Relaxed structures from a DFT study of atomic P adsorbed on Ni-terminated δ-Ni2Si(100) (axes b < a < c)

They can include metastable forms and reference structures, such as a clean host or a free molecule. Learned potentials proposed many of the starting structures, and made any amorphous part.

A slab (Ni48PSi24), relaxed in rev-vdW-DF2 with the first 32 atoms held:
73
Lattice="10.2355 0 0 -0.551 10.2207 0 0 0 20" pbc="T T F"
Ni 0.311 1.679 6
Ni 7.85 4.234 6
Ni 5.154 6.789 6
Ni 2.457 9.344 6
Ni 4.737 0.949 6.646
Ni 2.041 3.504 6.646
Ni 9.58 6.059 6.646
Ni 6.883 8.614 6.646
Si 9.008 0.055 6.872
Si 6.311 2.61 6.872
Si 3.615 5.165 6.872
Si 0.918 7.72 6.872
Si 2.542 1.332 7.232
Si -0.155 3.887 7.232
Si 7.384 6.443 7.232
Si 4.687 8.998 7.232
Ni 8.507 2.226 7.459
Ni 5.81 4.782 7.459
Ni 3.114 7.337 7.459
Ni 0.417 9.892 7.459
Ni 6.777 0.401 8.104
Ni 4.081 2.956 8.104
Ni 1.384 5.511 8.104
Ni 8.923 8.067 8.104
Ni 0.762 2.154 8.508
Ni 8.3 4.709 8.508
Ni 5.604 7.264 8.508
Ni 2.907 9.819 8.508
Ni 9.268 0.329 9.154
Ni 6.571 2.884 9.154
Ni 3.874 5.439 9.154
Ni 1.178 7.994 9.154
Si 7.117 8.862 9.266
Si 4.981 1.23 9.365
Si 2.303 3.781 9.377
Si 9.848 6.318 9.365
Si 8.758 2.496 9.727
Si 0.673 10.158 9.727
Si 6.059 5.008 9.811
Si 3.327 7.597 9.811
Ni 7.629 6.677 9.932
Ni 4.909 9.255 9.932
Ni 2.787 1.586 9.972
Ni 0.085 4.146 9.972
Ni 4.494 3.408 10.543
Ni 1.813 5.949 10.543
Ni 7.141 0.971 10.556
Ni 9.472 8.46 10.556
Ni 0.359 1.729 11.008
Ni 7.925 4.11 11.146
Ni 5.153 6.788 11.051
Ni 2.329 9.412 11.146
Si 8.973 0.018 11.509
Ni 6.821 8.549 11.484
Ni 4.763 0.898 11.627
Ni 2.029 3.491 11.617
Ni 9.527 6.082 11.627
Ni 5.801 4.721 12.228
Ni 3.053 7.324 12.228
Si 2.532 1.317 12.31
Si 6.332 2.494 12.303
Si -0.17 3.877 12.31
Si 3.56 5.107 12.302
Si 7.351 6.416 12.265
Si 0.801 7.735 12.303
Si 4.662 8.964 12.265
Ni 8.622 2.055 12.546
Ni 0.239 9.998 12.546
Ni 6.929 0.24 12.939
Ni 4.088 2.911 12.898
Ni 1.338 5.516 12.898
Ni 8.754 8.21 12.939
P 9.052 0.101 13.824

A slab (Ni48PSi24), relaxed in rev-vdW-DF2 with the first 32 atoms held:
73
Lattice="10.2355 0 0 -0.551 10.2207 0 0 0 20" pbc="T T F"
Ni 0.311 1.679 6
Ni 7.85 4.234 6
Ni 5.154 6.789 6
Ni 2.457 9.344 6
Ni 4.737 0.949 6.646
Ni 2.041 3.504 6.646
Ni 9.58 6.059 6.646
Ni 6.883 8.614 6.646
Si 9.008 0.055 6.872
Si 6.311 2.61 6.872
Si 3.615 5.165 6.872
Si 0.918 7.72 6.872
Si 2.542 1.332 7.232
Si -0.155 3.887 7.232
Si 7.384 6.443 7.232
Si 4.687 8.998 7.232
Ni 8.507 2.226 7.459
Ni 5.81 4.782 7.459
Ni 3.114 7.337 7.459
Ni 0.417 9.892 7.459
Ni 6.777 0.401 8.104
Ni 4.081 2.956 8.104
Ni 1.384 5.511 8.104
Ni 8.923 8.067 8.104
Ni 0.762 2.154 8.508
Ni 8.3 4.709 8.508
Ni 5.604 7.264 8.508
Ni 2.907 9.819 8.508
Ni 9.268 0.329 9.154
Ni 6.571 2.884 9.154
Ni 3.874 5.439 9.154
Ni 1.178 7.994 9.154
Si 5.001 1.216 9.338
Si 2.296 3.773 9.319
Si 9.833 6.336 9.338
Si 7.141 8.887 9.339
Si 8.737 2.465 9.786
Si 6.046 5.023 9.778
Si 3.342 7.586 9.778
Si 0.642 10.136 9.786
Ni 2.781 1.583 9.914
Ni 0.083 4.139 9.915
Ni 7.618 6.69 9.935
Ni 4.922 9.244 9.935
Ni 7.208 0.842 10.539
Ni 9.343 8.519 10.539
Ni 4.519 3.395 10.56
Ni 1.799 5.972 10.559
Ni 7.886 4.266 11.043
Ni 2.483 9.384 11.042
Ni 0.358 1.731 11.055
Ni 5.178 6.818 11.059
Ni 4.716 0.927 11.572
Ni 2.033 3.496 11.553
Ni 9.559 6.04 11.572
Ni 6.862 8.594 11.567
Si 3.622 5.175 11.97
Si 2.531 1.295 12.227
Ni 8.486 2.194 12.233
Si 6.249 2.512 12.243
Si -0.192 3.878 12.228
Ni 5.817 4.733 12.249
Ni 3.062 7.343 12.25
Si 0.821 7.656 12.245
Ni 0.382 9.872 12.233
Si 7.36 6.433 12.263
Si 4.676 8.976 12.263
Si 8.384 10.201 12.269
Ni 6.743 0.349 12.906
Ni 8.87 8.033 12.905
Ni 4.021 2.892 12.958
Ni 1.326 5.449 12.957
P 2.772 4.274 14.002

A slab (Ni48PSi24), relaxed in rev-vdW-DF2 with the first 32 atoms held:
73
Lattice="10.2355 0 0 -0.551 10.2207 0 0 0 20" pbc="T T F"
Ni 0.311 1.679 6
Ni 7.85 4.234 6
Ni 5.154 6.789 6
Ni 2.457 9.344 6
Ni 4.737 0.949 6.646
Ni 2.041 3.504 6.646
Ni 9.58 6.059 6.646
Ni 6.883 8.614 6.646
Si 9.008 0.055 6.872
Si 6.311 2.61 6.872
Si 3.615 5.165 6.872
Si 0.918 7.72 6.872
Si 2.542 1.332 7.232
Si -0.155 3.887 7.232
Si 7.384 6.443 7.232
Si 4.687 8.998 7.232
Ni 8.507 2.226 7.459
Ni 5.81 4.782 7.459
Ni 3.114 7.337 7.459
Ni 0.417 9.892 7.459
Ni 6.777 0.401 8.104
Ni 4.081 2.956 8.104
Ni 1.384 5.511 8.104
Ni 8.923 8.067 8.104
Ni 0.762 2.154 8.508
Ni 8.3 4.709 8.508
Ni 5.604 7.264 8.508
Ni 2.907 9.819 8.508
Ni 9.268 0.329 9.154
Ni 6.571 2.884 9.154
Ni 3.874 5.439 9.154
Ni 1.178 7.994 9.154
Si 2.302 3.78 9.34
Si 7.144 8.89 9.34
Si 5.001 1.227 9.36
Si 9.84 6.335 9.366
Si 8.739 2.467 9.789
Si 6.038 5.027 9.789
Si 3.341 7.577 9.781
Si 0.645 10.132 9.781
Ni 2.778 1.583 9.933
Ni 0.084 4.133 9.926
Ni 7.617 6.695 9.926
Ni 4.925 9.247 9.933
Ni 7.198 0.849 10.536
Ni 4.505 3.401 10.536
Ni 1.813 5.977 10.551
Ni 9.365 8.52 10.551
Ni 7.881 4.266 11.037
Ni 2.497 9.387 10.989
Ni 0.347 1.671 11.063
Ni 5.144 6.824 11.063
Ni 4.717 0.927 11.591
Ni 2.016 3.487 11.565
Ni 9.519 5.995 11.597
Ni 6.868 8.589 11.565
Ni 8.469 2.194 12.223
Ni 5.78 4.742 12.223
Si 3.546 5.104 12.245
Si 8.4 10.203 12.245
Si 2.517 1.349 12.269
Si 6.24 2.535 12.294
Si -0.167 3.836 12.254
Si 7.334 6.427 12.254
Ni 3.066 7.326 12.306
Si 0.767 7.561 12.293
Si 4.705 8.974 12.269
Ni 0.409 9.844 12.306
Ni 6.757 0.362 12.898
Ni 4.043 2.934 12.898
Ni 1.341 5.432 12.918
Ni 8.846 8.019 12.918
P 2.232 9.107 13.4
